Relaxed crystal structures

ReTe2 (Pa-3), relaxed in r2SCAN:
{"group": "Pa-3", "cell": {"a": 6.557}, "sites": [["Re", "4a", 0, 0, 0], ["Te", "8c", 0.3714, 0.3714, 0.3714]]}

AgTe2 (P-421m), relaxed in r2SCAN:
{"group": "P-42_1m", "cell": {"a": 6.79, "c": 3.871}, "sites": [["Ag", "2a", 0, 0, 0], ["Te", "4e", 0.1402, 0.6402, 0.2658]]}

TiTe2 (P42/mnm), relaxed in r2SCAN:
{"group": "P4_2/mnm", "cell": {"a": 6.723, "c": 3.805}, "sites": [["Ti", "2a", 0, 0, 0], ["Te", "4f", 0.298, 0.298, 0]]}
